Relaxed structures from a DFT study of these cases:
- MoCl5 adsorbed on a full inhibitor layer of thiophene (bound by thiophene → C4H3S* + ½ H2; 3.9 per nm²) on bare TiN(100)
- the reaction MoCl5 → MoCl4* + Cl* at a full inhibitor layer of thiophene (bound by thiophene → C4H3S* + ½ H2; 3.9 per nm²) on bare TiN(100)
- MoCl5 adsorbed on a full inhibitor layer of thiophene (bound by thiophene → C4H3S* + ½ H2; 3.9 per nm²), less one molecule per cell, on bare TiN(100)
- the reaction MoCl5 → MoCl4* + Cl* at a full inhibitor layer of thiophene (bound by thiophene → C4H3S* + ½ H2; 3.9 per nm²), less one molecule per cell, on bare TiN(100)

They can include metastable forms and reference structures, such as a clean host or a free molecule. Learned potentials proposed many of the starting structures, and made any amorphous part.

A slab (C28Cl5H21MoN80S7Ti80, net moment 2 μB), relaxed in r2SCAN+rVV10 with the first 80 atoms held:
222
Lattice="13.3585 0 0 0 13.3585 0 0 0 27.5" pbc="T T F"
N 0 0 6
N 6.679 0 6
Ti 4.676 0.668 6
Ti 11.355 0.668 6
N 2.672 1.336 6
N 9.351 1.336 6
Ti 0.668 2.004 6
Ti 7.347 2.004 6
N 5.343 2.672 6
N 12.023 2.672 6
Ti 3.34 3.34 6
Ti 10.019 3.34 6
N 1.336 4.008 6
N 8.015 4.008 6
Ti 6.011 4.676 6
Ti 12.691 4.676 6
N 4.008 5.343 6
N 10.687 5.343 6
Ti 2.004 6.011 6
Ti 8.683 6.011 6
N 0 6.679 6
N 6.679 6.679 6
Ti 4.676 7.347 6
Ti 11.355 7.347 6
N 2.672 8.015 6
N 9.351 8.015 6
Ti 0.668 8.683 6
Ti 7.347 8.683 6
N 5.343 9.351 6
N 12.023 9.351 6
Ti 3.34 10.019 6
Ti 10.019 10.019 6
N 1.336 10.687 6
N 8.015 10.687 6
Ti 6.011 11.355 6
Ti 12.691 11.355 6
N 4.008 12.023 6
N 10.687 12.023 6
Ti 2.004 12.691 6
Ti 8.683 12.691 6
Ti 0 0 8.112
Ti 6.679 0 8.112
N 4.676 0.668 8.112
N 11.355 0.668 8.112
Ti 2.672 1.336 8.112
Ti 9.351 1.336 8.112
N 0.668 2.004 8.112
N 7.347 2.004 8.112
Ti 5.343 2.672 8.112
Ti 12.023 2.672 8.112
N 3.34 3.34 8.112
N 10.019 3.34 8.112
Ti 1.336 4.008 8.112
Ti 8.015 4.008 8.112
N 6.011 4.676 8.112
N 12.691 4.676 8.112
Ti 4.008 5.343 8.112
Ti 10.687 5.343 8.112
N 2.004 6.011 8.112
N 8.683 6.011 8.112
Ti 0 6.679 8.112
Ti 6.679 6.679 8.112
N 4.676 7.347 8.112
N 11.355 7.347 8.112
Ti 2.672 8.015 8.112
Ti 9.351 8.015 8.112
N 0.668 8.683 8.112
N 7.347 8.683 8.112
Ti 5.343 9.351 8.112
Ti 12.023 9.351 8.112
N 3.34 10.019 8.112
N 10.019 10.019 8.112
Ti 1.336 10.687 8.112
Ti 8.015 10.687 8.112
N 6.011 11.355 8.112
N 12.691 11.355 8.112
Ti 4.008 12.023 8.112
Ti 10.687 12.023 8.112
N 2.004 12.691 8.112
N 8.683 12.691 8.112
Ti 4.676 0.688 10.213
N 2.664 1.337 10.248
Ti 0.646 1.995 10.246
Ti 7.345 2.023 10.233
N 5.346 2.672 10.241
Ti 3.351 3.321 10.229
Ti 10.021 3.296 10.238
N 1.342 4.003 10.246
Ti 6.022 4.665 10.217
Ti 12.697 4.671 10.232
N 4.01 5.348 10.24
Ti 1.982 6.023 10.21
Ti 8.658 6.025 10.239
N 0.001 6.678 10.238
N 6.681 6.673 10.248
Ti 4.717 7.364 10.227
Ti 11.384 7.366 10.218
N 2.671 8.015 10.25
Ti 0.634 8.69 10.23
Ti 7.325 8.676 10.232
N 5.34 9.351 10.241
Ti 3.346 10.003 10.228
Ti 10.027 10.01 10.243
N 1.335 10.687 10.248
Ti 6.011 11.322 10.217
N 4 12.023 10.243
Ti 1.971 12.708 10.23
Ti 8.7 12.722 10.231
N 6.679 13.357 10.243
Ti 11.375 0.681 10.256
N 9.353 1.334 10.257
N 12.023 2.676 10.277
N 8.026 4.011 10.255
N 10.681 5.341 10.252
N 9.351 8.016 10.252
N 12.016 9.362 10.255
N 8.02 10.689 10.254
Ti 12.683 11.357 10.253
N 10.687 12.029 10.263
N 13.353 13.356 10.265
Ti 6.665 0.013 12.237
Ti 4.024 5.343 12.227
Ti 10.698 5.332 12.239
N 2.05 6.014 12.239
Ti 4.015 12.006 12.231
N 4.671 0.631 12.275
N 11.378 0.671 12.344
Ti 2.691 1.34 12.304
N 9.998 3.343 12.345
N 3.34 3.363 12.319
Ti 1.341 4.028 12.275
Ti 8.007 4.012 12.305
N 5.993 4.654 12.285
N 12.7 4.699 12.309
N 8.702 6.014 12.319
N 11.368 7.329 12.285
Ti 2.664 8.006 12.255
Ti 9.357 8.016 12.298
N 7.35 8.676 12.33
N 9.99 10.036 12.318
Ti 1.332 10.68 12.288
Ti 7.988 10.69 12.288
N 6.003 11.387 12.292
Ti 10.684 12.014 12.301
N 2.025 12.694 12.288
N 8.662 12.68 12.296
N 0.677 2.012 12.359
N 7.333 2.008 12.362
Ti 5.342 2.69 12.448
Ti 13.355 6.699 12.405
N 4.668 7.339 12.372
N 0.666 8.693 12.352
Ti 5.312 9.335 12.449
N 3.331 10.015 12.359
N 12.675 11.337 12.352
Ti 0.025 0.018 12.509
Ti 9.315 1.336 12.486
Ti 12.02 2.675 12.498
Ti 6.692 6.702 12.459
Ti 12.027 9.346 12.485
C 4.98 2.264 14.511
C 6.781 6.24 14.54
C 0.681 6.556 14.466
C 5.568 9.657 14.541
C 9.313 0.896 14.583
C 11.531 9.07 14.561
C 0.404 12.997 14.612
Cl 11.981 2.954 14.768
S 10.376 7.788 14.846
S 3.3 1.98 14.895
S 1.512 11.68 14.878
S 1.11 4.976 14.967
S 7.91 4.986 14.966
S 7.209 9.994 14.978
S 9.736 12.615 14.957
C 1.395 7.466 15.242
H 1.236 8.537 15.161
C 5.728 1.541 15.415
H 6.812 1.528 15.39
C 5.871 6.334 15.571
H 5.067 7.06 15.553
H 3.693 9.943 15.575
C 4.772 10.05 15.596
C 11.568 9.831 15.706
C 9.362 1.603 15.767
H 9.181 2.669 15.808
H 12.199 10.706 15.799
C 13.25 13.332 15.848
H 12.543 0.782 15.974
C 3.626 0.884 16.183
C 2.244 5.495 16.178
C 2.269 6.883 16.185
C 4.975 0.787 16.364
C 7.126 4.577 16.445
C 9.929 8.325 16.415
C 6.817 10.711 16.491
H 2.974 4.81 16.587
C 6.072 5.421 16.647
C 1.211 11.542 16.565
C 10.033 12.907 16.62
C 5.469 10.619 16.7
H 2.825 0.454 16.767
C 10.697 9.4 16.755
C 9.744 0.854 16.91
H 2.886 7.447 16.874
C 0.35 12.538 16.939
H 9.213 7.781 17.013
H 5.425 0.193 17.148
H 7.51 3.813 17.102
H 1.719 10.817 17.184
H 7.584 11.083 17.154
H 10.348 12.12 17.287
H 5.463 5.397 17.543
Cl 12.644 6.391 17.641
H 4.991 10.944 17.616
Cl 1.021 2.917 17.697
H 10.663 9.851 17.739
H 9.817 1.267 17.909
H 0.059 12.709 17.969
Mo 0.917 5.056 18.426
Cl 2.792 5.936 19.354
Cl 13.246 4.542 20.399

A slab (C28Cl5H21MoN80S7Ti80, net moment 2 μB), relaxed in r2SCAN+rVV10 with the first 80 atoms held:
222
Lattice="13.3585 0 0 0 13.3585 0 0 0 27.5" pbc="T T F"
N 0 0 6
N 6.679 0 6
Ti 4.676 0.668 6
Ti 11.355 0.668 6
N 2.672 1.336 6
N 9.351 1.336 6
Ti 0.668 2.004 6
Ti 7.347 2.004 6
N 5.343 2.672 6
N 12.023 2.672 6
Ti 3.34 3.34 6
Ti 10.019 3.34 6
N 1.336 4.008 6
N 8.015 4.008 6
Ti 6.011 4.676 6
Ti 12.691 4.676 6
N 4.008 5.343 6
N 10.687 5.343 6
Ti 2.004 6.011 6
Ti 8.683 6.011 6
N 0 6.679 6
N 6.679 6.679 6
Ti 4.676 7.347 6
Ti 11.355 7.347 6
N 2.672 8.015 6
N 9.351 8.015 6
Ti 0.668 8.683 6
Ti 7.347 8.683 6
N 5.343 9.351 6
N 12.023 9.351 6
Ti 3.34 10.019 6
Ti 10.019 10.019 6
N 1.336 10.687 6
N 8.015 10.687 6
Ti 6.011 11.355 6
Ti 12.691 11.355 6
N 4.008 12.023 6
N 10.687 12.023 6
Ti 2.004 12.691 6
Ti 8.683 12.691 6
Ti 0 0 8.112
Ti 6.679 0 8.112
N 4.676 0.668 8.112
N 11.355 0.668 8.112
Ti 2.672 1.336 8.112
Ti 9.351 1.336 8.112
N 0.668 2.004 8.112
N 7.347 2.004 8.112
Ti 5.343 2.672 8.112
Ti 12.023 2.672 8.112
N 3.34 3.34 8.112
N 10.019 3.34 8.112
Ti 1.336 4.008 8.112
Ti 8.015 4.008 8.112
N 6.011 4.676 8.112
N 12.691 4.676 8.112
Ti 4.008 5.343 8.112
Ti 10.687 5.343 8.112
N 2.004 6.011 8.112
N 8.683 6.011 8.112
Ti 0 6.679 8.112
Ti 6.679 6.679 8.112
N 4.676 7.347 8.112
N 11.355 7.347 8.112
Ti 2.672 8.015 8.112
Ti 9.351 8.015 8.112
N 0.668 8.683 8.112
N 7.347 8.683 8.112
Ti 5.343 9.351 8.112
Ti 12.023 9.351 8.112
N 3.34 10.019 8.112
N 10.019 10.019 8.112
Ti 1.336 10.687 8.112
Ti 8.015 10.687 8.112
N 6.011 11.355 8.112
N 12.691 11.355 8.112
Ti 4.008 12.023 8.112
Ti 10.687 12.023 8.112
N 2.004 12.691 8.112
N 8.683 12.691 8.112
N 6.68 0 10.242
Ti 4.678 0.691 10.213
N 2.667 1.338 10.245
Ti 0.65 1.988 10.239
Ti 7.344 2.026 10.233
N 5.347 2.677 10.246
Ti 3.355 3.328 10.237
Ti 10.022 3.296 10.238
N 1.342 4.001 10.245
N 8.024 4.012 10.25
Ti 6.017 4.674 10.235
Ti 12.696 4.672 10.231
Ti 1.991 6.026 10.207
Ti 8.656 6.023 10.238
Ti 4.711 7.356 10.241
Ti 11.376 7.368 10.221
N 2.67 8.012 10.249
N 9.349 8.017 10.246
Ti 0.635 8.689 10.23
Ti 7.324 8.67 10.241
N 5.34 9.349 10.244
Ti 3.346 9.992 10.233
Ti 10.024 10.011 10.239
N 1.336 10.686 10.244
Ti 6.011 11.324 10.215
Ti 12.683 11.358 10.249
N 4.001 12.021 10.241
Ti 1.974 12.706 10.226
Ti 8.701 12.722 10.232
Ti 11.376 0.681 10.253
N 9.354 1.334 10.254
N 12.025 2.676 10.272
N 4.011 5.347 10.251
N 10.681 5.34 10.253
N 0.001 6.678 10.253
N 6.679 6.673 10.257
N 12.015 9.362 10.252
N 8.018 10.688 10.251
N 10.686 12.029 10.261
N 13.354 13.353 10.262
Ti 6.668 0.018 12.234
Ti 10.699 5.329 12.24
N 2.043 5.992 12.211
Ti 4.017 12.003 12.227
N 4.676 0.632 12.277
N 11.382 0.667 12.339
Ti 2.691 1.333 12.298
N 0.686 2.004 12.338
N 3.336 3.356 12.322
Ti 1.332 4.022 12.269
Ti 8.013 4 12.297
N 6 4.666 12.322
N 12.698 4.702 12.313
Ti 4.015 5.351 12.272
N 8.706 6.012 12.298
N 11.365 7.33 12.298
Ti 2.652 8.002 12.285
Ti 9.354 8.021 12.292
N 0.653 8.698 12.33
N 7.349 8.679 12.335
N 9.989 10.041 12.306
Ti 1.334 10.684 12.279
Ti 7.988 10.696 12.286
N 12.677 11.34 12.349
N 6.001 11.392 12.28
Ti 10.685 12.018 12.297
N 2.026 12.692 12.282
N 8.664 12.682 12.302
N 7.336 2.007 12.36
N 10.009 3.34 12.355
Ti 13.338 6.701 12.401
N 4.678 7.342 12.378
Ti 5.311 9.329 12.442
N 3.328 10.013 12.361
Ti 0.027 0.008 12.51
Ti 9.324 1.336 12.481
Ti 5.343 2.695 12.454
Ti 12.027 2.668 12.474
Ti 6.699 6.696 12.502
Ti 12.03 9.354 12.484
C 0.919 6.63 14.444
C 4.991 2.298 14.526
C 5.574 9.716 14.535
C 9.355 0.925 14.58
C 7.02 6.349 14.62
C 11.53 9.117 14.561
C 0.425 12.977 14.616
Cl 12.15 2.898 14.748
H 1.855 8.573 14.672
C 1.967 7.492 14.757
S 10.273 7.935 14.81
S 3.324 1.92 14.879
S 7.988 4.934 14.89
S 1.453 5.033 14.928
S 7.213 10.104 14.93
S 1.549 11.67 14.862
S 9.748 12.643 14.98
C 3.177 6.874 15.193
C 3.103 5.512 15.262
H 4.075 7.428 15.426
C 5.758 1.664 15.479
H 6.841 1.721 15.482
H 3.714 10.014 15.597
C 4.79 10.141 15.588
C 9.448 1.657 15.745
H 3.829 4.822 15.669
C 11.609 9.857 15.717
H 9.308 2.73 15.762
H 12.304 10.678 15.833
C 6.528 6.718 15.857
C 13.281 13.294 15.86
H 12.567 0.733 16.001
H 5.948 7.621 15.999
C 3.682 0.888 16.212
C 5.028 0.896 16.435
C 9.831 8.489 16.374
C 6.837 10.882 16.418
C 7.632 4.789 16.564
C 1.269 11.514 16.552
C 10.076 12.962 16.633
Cl 11.742 5.599 16.668
C 10.685 9.487 16.743
C 5.495 10.773 16.654
H 2.896 0.423 16.786
C 9.827 0.923 16.899
C 6.866 5.859 16.939
H 9.062 7.993 16.948
C 0.401 12.497 16.94
H 7.608 11.299 17.047
H 8.05 4.008 17.178
H 1.784 10.782 17.156
H 5.493 0.368 17.258
H 10.383 12.183 17.311
Cl 1.106 2.833 17.538
H 5.023 11.13 17.561
Mo 0.28 4.932 17.661
H 10.67 9.929 17.733
H 9.93 1.356 17.887
H 6.565 6.033 17.965
H 0.116 12.656 17.974
Cl 1.719 6.591 18.154
Cl 12.75 4.708 19.743

A slab (C28Cl5H21MoN80S7Ti80, net moment 2 μB), relaxed in r2SCAN+rVV10 with the first 80 atoms held:
222
Lattice="13.3585 0 0 0 13.3585 0 0 0 27.5" pbc="T T F"
N 0 0 6
N 6.679 0 6
Ti 4.676 0.668 6
Ti 11.355 0.668 6
N 2.672 1.336 6
N 9.351 1.336 6
Ti 0.668 2.004 6
Ti 7.347 2.004 6
N 5.343 2.672 6
N 12.023 2.672 6
Ti 3.34 3.34 6
Ti 10.019 3.34 6
N 1.336 4.008 6
N 8.015 4.008 6
Ti 6.011 4.676 6
Ti 12.691 4.676 6
N 4.008 5.343 6
N 10.687 5.343 6
Ti 2.004 6.011 6
Ti 8.683 6.011 6
N 0 6.679 6
N 6.679 6.679 6
Ti 4.676 7.347 6
Ti 11.355 7.347 6
N 2.672 8.015 6
N 9.351 8.015 6
Ti 0.668 8.683 6
Ti 7.347 8.683 6
N 5.343 9.351 6
N 12.023 9.351 6
Ti 3.34 10.019 6
Ti 10.019 10.019 6
N 1.336 10.687 6
N 8.015 10.687 6
Ti 6.011 11.355 6
Ti 12.691 11.355 6
N 4.008 12.023 6
N 10.687 12.023 6
Ti 2.004 12.691 6
Ti 8.683 12.691 6
Ti 0 0 8.112
Ti 6.679 0 8.112
N 4.676 0.668 8.112
N 11.355 0.668 8.112
Ti 2.672 1.336 8.112
Ti 9.351 1.336 8.112
N 0.668 2.004 8.112
N 7.347 2.004 8.112
Ti 5.343 2.672 8.112
Ti 12.023 2.672 8.112
N 3.34 3.34 8.112
N 10.019 3.34 8.112
Ti 1.336 4.008 8.112
Ti 8.015 4.008 8.112
N 6.011 4.676 8.112
N 12.691 4.676 8.112
Ti 4.008 5.343 8.112
Ti 10.687 5.343 8.112
N 2.004 6.011 8.112
N 8.683 6.011 8.112
Ti 0 6.679 8.112
Ti 6.679 6.679 8.112
N 4.676 7.347 8.112
N 11.355 7.347 8.112
Ti 2.672 8.015 8.112
Ti 9.351 8.015 8.112
N 0.668 8.683 8.112
N 7.347 8.683 8.112
Ti 5.343 9.351 8.112
Ti 12.023 9.351 8.112
N 3.34 10.019 8.112
N 10.019 10.019 8.112
Ti 1.336 10.687 8.112
Ti 8.015 10.687 8.112
N 6.011 11.355 8.112
N 12.691 11.355 8.112
Ti 4.008 12.023 8.112
Ti 10.687 12.023 8.112
N 2.004 12.691 8.112
N 8.683 12.691 8.112
N 6.678 -0.001 10.246
N 13.354 0.001 10.249
Ti 4.675 0.689 10.218
Ti 11.364 0.667 10.236
N 2.672 1.336 10.244
N 9.354 1.34 10.247
Ti 0.674 1.988 10.24
Ti 7.35 2.02 10.235
N 5.349 2.674 10.245
Ti 3.354 3.322 10.225
Ti 9.999 3.324 10.24
N 1.338 4.005 10.245
Ti 6.031 4.673 10.226
Ti 12.682 4.702 10.221
N 4.015 5.348 10.243
Ti 1.991 6.021 10.202
N 0 6.682 10.247
Ti 11.361 7.342 10.228
Ti 4.711 7.366 10.232
Ti 0.63 8.682 10.23
Ti 7.32 8.667 10.243
N 5.34 9.351 10.243
N 12.015 9.356 10.248
Ti 3.348 9.998 10.232
Ti 10.028 10.004 10.235
Ti 6.009 11.322 10.218
Ti 12.692 11.364 10.236
N 4 12.023 10.245
Ti 1.976 12.709 10.231
Ti 8.692 12.725 10.229
N 12.025 2.677 10.251
N 8.019 4.013 10.253
N 10.681 5.338 10.273
Ti 8.686 6.014 10.259
N 6.687 6.672 10.259
N 2.669 8.015 10.255
N 9.347 8.014 10.261
N 1.337 10.684 10.25
N 8.017 10.687 10.255
N 10.684 12.023 10.251
Ti 6.676 0.017 12.242
Ti 12.026 2.667 12.25
Ti 4.027 5.345 12.236
N 2.059 6.003 12.212
Ti 4.015 12.009 12.234
N 4.676 0.63 12.275
N 11.372 0.668 12.346
Ti 2.677 1.336 12.305
N 10.017 3.317 12.338
N 3.339 3.361 12.321
Ti 1.346 4.028 12.282
Ti 8.008 3.995 12.314
N 5.988 4.657 12.286
N 12.716 4.672 12.277
N 8.707 6.01 12.333
N 11.363 7.341 12.328
Ti 2.651 7.999 12.277
Ti 9.367 8.013 12.303
N 0.657 8.697 12.345
N 9.981 10.044 12.288
Ti 1.334 10.693 12.277
Ti 7.992 10.688 12.274
N 12.677 11.35 12.328
N 6.007 11.387 12.293
Ti 10.683 12.025 12.258
N 2.021 12.692 12.308
N 8.676 12.688 12.339
N 0.669 2.023 12.37
N 7.333 2.003 12.351
Ti 13.331 6.705 12.405
N 4.67 7.34 12.376
N 7.345 8.683 12.35
Ti 5.3 9.343 12.45
Ti 12.035 9.369 12.436
N 3.319 10.018 12.363
Ti 0.014 0.025 12.474
Ti 9.353 1.332 12.503
Ti 5.334 2.69 12.453
Ti 10.712 5.315 12.475
Ti 6.687 6.711 12.499
C 0.739 6.536 14.417
C 4.974 2.273 14.521
C 11.46 9.411 14.515
C 5.444 9.695 14.545
C 9.344 1.171 14.621
C 6.838 6.283 14.581
C 0.275 13.12 14.593
Cl 11.049 5.065 14.741
S 3.31 1.903 14.897
S 7.73 4.834 14.88
S 1.149 4.92 14.898
H 1.601 8.462 14.894
C 1.683 7.38 14.979
S 10.348 8.195 15.012
S 1.309 11.788 15
S 7.062 9.937 15.087
S 8.891 13.026 15.349
C 5.753 1.576 15.417
H 6.836 1.627 15.398
C 11.432 10.433 15.447
H 12.033 11.326 15.354
H 9.947 3.08 15.454
H 3.518 9.97 15.496
C 9.624 2.064 15.643
C 4.597 10.036 15.582
C 2.609 5.374 15.715
C 6.113 6.547 15.727
C 2.714 6.735 15.724
C 13.069 0.211 15.771
H 12.366 1.038 15.802
H 5.509 7.44 15.819
C 3.686 0.801 16.168
H 3.221 4.649 16.23
C 5.039 0.765 16.348
H 3.488 7.265 16.26
C 7.045 4.525 16.418
C 9.858 9.03 16.453
C 10.547 10.23 16.524
C 6.612 10.509 16.643
H 2.907 0.323 16.743
C 0.927 11.795 16.675
C 6.233 5.575 16.756
C 5.249 10.473 16.768
C 0.083 12.841 16.937
C 9.072 0.232 16.954
C 9.472 1.545 16.953
H 7.347 3.678 17.013
H 8.956 8.742 16.973
H 5.517 0.175 17.12
H 10.428 10.928 17.342
H 7.347 10.768 17.391
H 1.351 11.08 17.363
Cl 12.955 8.126 17.491
H 5.76 5.658 17.728
H 4.733 10.739 17.683
Cl 9.613 6.16 17.807
H 8.878 12.956 17.807
H 9.657 2.117 17.855
H 13.092 13.08 17.934
Mo 10.963 7.828 18.5
Cl 9.938 9.468 19.689
Cl 11.778 6.699 20.311

A slab (C24Cl5H18MoN80S6Ti80, net moment 2.1 μB), relaxed in r2SCAN+rVV10 with the first 80 atoms held:
214
Lattice="13.3585 0 0 0 13.3585 0 0 0 25" pbc="T T F"
N 0 0 6
N 6.679 0 6
Ti 4.676 0.668 6
Ti 11.355 0.668 6
N 2.672 1.336 6
N 9.351 1.336 6
Ti 0.668 2.004 6
Ti 7.347 2.004 6
N 5.343 2.672 6
N 12.023 2.672 6
Ti 3.34 3.34 6
Ti 10.019 3.34 6
N 1.336 4.008 6
N 8.015 4.008 6
Ti 6.011 4.676 6
Ti 12.691 4.676 6
N 4.008 5.343 6
N 10.687 5.343 6
Ti 2.004 6.011 6
Ti 8.683 6.011 6
N 0 6.679 6
N 6.679 6.679 6
Ti 4.676 7.347 6
Ti 11.355 7.347 6
N 2.672 8.015 6
N 9.351 8.015 6
Ti 0.668 8.683 6
Ti 7.347 8.683 6
N 5.343 9.351 6
N 12.023 9.351 6
Ti 3.34 10.019 6
Ti 10.019 10.019 6
N 1.336 10.687 6
N 8.015 10.687 6
Ti 6.011 11.355 6
Ti 12.691 11.355 6
N 4.008 12.023 6
N 10.687 12.023 6
Ti 2.004 12.691 6
Ti 8.683 12.691 6
Ti 0 0 8.112
Ti 6.679 0 8.112
N 4.676 0.668 8.112
N 11.355 0.668 8.112
Ti 2.672 1.336 8.112
Ti 9.351 1.336 8.112
N 0.668 2.004 8.112
N 7.347 2.004 8.112
Ti 5.343 2.672 8.112
Ti 12.023 2.672 8.112
N 3.34 3.34 8.112
N 10.019 3.34 8.112
Ti 1.336 4.008 8.112
Ti 8.015 4.008 8.112
N 6.011 4.676 8.112
N 12.691 4.676 8.112
Ti 4.008 5.343 8.112
Ti 10.687 5.343 8.112
N 2.004 6.011 8.112
N 8.683 6.011 8.112
Ti 0 6.679 8.112
Ti 6.679 6.679 8.112
N 4.676 7.347 8.112
N 11.355 7.347 8.112
Ti 2.672 8.015 8.112
Ti 9.351 8.015 8.112
N 0.668 8.683 8.112
N 7.347 8.683 8.112
Ti 5.343 9.351 8.112
Ti 12.023 9.351 8.112
N 3.34 10.019 8.112
N 10.019 10.019 8.112
Ti 1.336 10.687 8.112
Ti 8.015 10.687 8.112
N 6.011 11.355 8.112
N 12.691 11.355 8.112
Ti 4.008 12.023 8.112
Ti 10.687 12.023 8.112
N 2.004 12.691 8.112
N 8.683 12.691 8.112
N 13.355 0.002 10.245
Ti 4.674 0.691 10.216
Ti 11.361 0.663 10.235
N 2.672 1.336 10.242
N 9.352 1.337 10.249
Ti 0.674 1.987 10.234
Ti 7.347 2.019 10.232
N 5.347 2.675 10.245
N 12.022 2.673 10.247
Ti 3.358 3.325 10.224
Ti 9.997 3.324 10.242
N 1.337 4.006 10.245
Ti 6.021 4.673 10.233
Ti 12.679 4.688 10.211
N 4.01 5.349 10.244
Ti 2 6.019 10.213
N 13.354 6.685 10.249
Ti 11.347 7.348 10.243
Ti 4.714 7.365 10.228
N 2.673 8.014 10.249
Ti 0.645 8.693 10.224
N 5.346 9.35 10.245
Ti 3.352 10 10.228
N 1.338 10.688 10.245
Ti 6.018 11.32 10.22
Ti 12.688 11.37 10.236
N 4.005 12.023 10.243
Ti 1.978 12.705 10.22
Ti 8.697 12.716 10.233
N 6.679 13.356 10.244
N 8.016 4.014 10.254
N 10.678 5.34 10.253
Ti 8.674 6.024 10.258
N 6.683 6.673 10.259
N 9.347 8.014 10.279
Ti 7.334 8.666 10.255
N 12.016 9.356 10.251
Ti 10.016 10.003 10.254
N 8.02 10.684 10.261
N 10.684 12.019 10.258
Ti 6.674 0.016 12.235
Ti 12.022 2.664 12.244
Ti 4.002 5.345 12.241
Ti 4.018 12.011 12.231
N 4.675 0.633 12.28
N 11.384 0.669 12.331
Ti 2.679 1.346 12.297
N 3.328 3.364 12.318
Ti 1.323 4.034 12.253
Ti 8.011 3.991 12.31
N 5.981 4.655 12.283
N 12.715 4.669 12.273
N 2.001 6.017 12.3
N 8.693 6.004 12.323
Ti 0.013 6.694 12.288
N 11.367 7.344 12.335
Ti 2.659 8.003 12.26
N 0.68 8.688 12.313
Ti 1.337 10.69 12.278
Ti 7.998 10.686 12.299
N 6.005 11.39 12.283
N 12.686 11.362 12.299
Ti 10.69 12.026 12.286
N 2.027 12.696 12.28
N 8.669 12.686 12.318
N 0.667 2.023 12.363
N 7.336 2.002 12.365
N 10.018 3.321 12.354
Ti 10.713 5.333 12.351
N 4.666 7.344 12.366
Ti 9.377 8 12.385
N 7.342 8.674 12.358
Ti 12.029 9.351 12.364
N 3.328 10.02 12.358
N 10.007 10.029 12.355
Ti 0.022 0.023 12.473
Ti 9.342 1.342 12.484
Ti 5.335 2.688 12.451
Ti 6.668 6.698 12.5
Ti 5.306 9.341 12.451
C 4.957 2.302 14.526
C 5.49 9.736 14.54
C 9.475 1.029 14.596
C 6.731 6.232 14.586
C 0.364 13.063 14.556
Cl 11.067 5.082 14.725
Cl 12.179 9.468 14.742
S 3.278 1.986 14.893
S 7.671 4.818 14.88
S 1.481 11.774 14.896
Cl 9.573 7.832 15.024
S 7.113 10.122 14.988
S 9.627 12.728 15.083
C 0.304 6.732 15.179
C 2.667 6.999 15.224
C 1.395 7.608 15.169
H 1.246 8.681 15.188
S 0.962 5.1 15.261
C 2.588 5.625 15.285
H 3.603 7.544 15.256
H 3.402 4.913 15.369
C 5.705 1.635 15.472
H 6.791 1.649 15.466
H 3.592 10.028 15.541
C 4.669 10.152 15.57
C 13.084 0.007 15.736
C 9.669 1.806 15.723
H 9.662 2.89 15.693
H 12.337 0.789 15.807
C 6.132 6.562 15.787
H 5.545 7.464 15.911
Mo 11.74 7.232 15.97
C 3.607 0.952 16.232
C 4.954 0.901 16.438
C 7.202 4.62 16.514
C 6.688 10.878 16.472
C 1.012 11.594 16.539
C 5.339 10.768 16.665
C 9.957 13.084 16.727
H 2.808 0.517 16.814
C 0.09 12.553 16.849
C 9.915 1.08 16.922
C 6.396 5.67 16.862
H 7.586 3.82 17.126
H 7.436 11.283 17.136
H 1.449 10.847 17.185
H 5.405 0.353 17.256
H 10.143 12.3 17.446
H 4.839 11.113 17.561
Cl 11.56 5.652 17.661
Cl 12.225 8.725 17.684
H 13.039 12.672 17.845
H 10.067 1.548 17.887
H 6.021 5.81 17.868
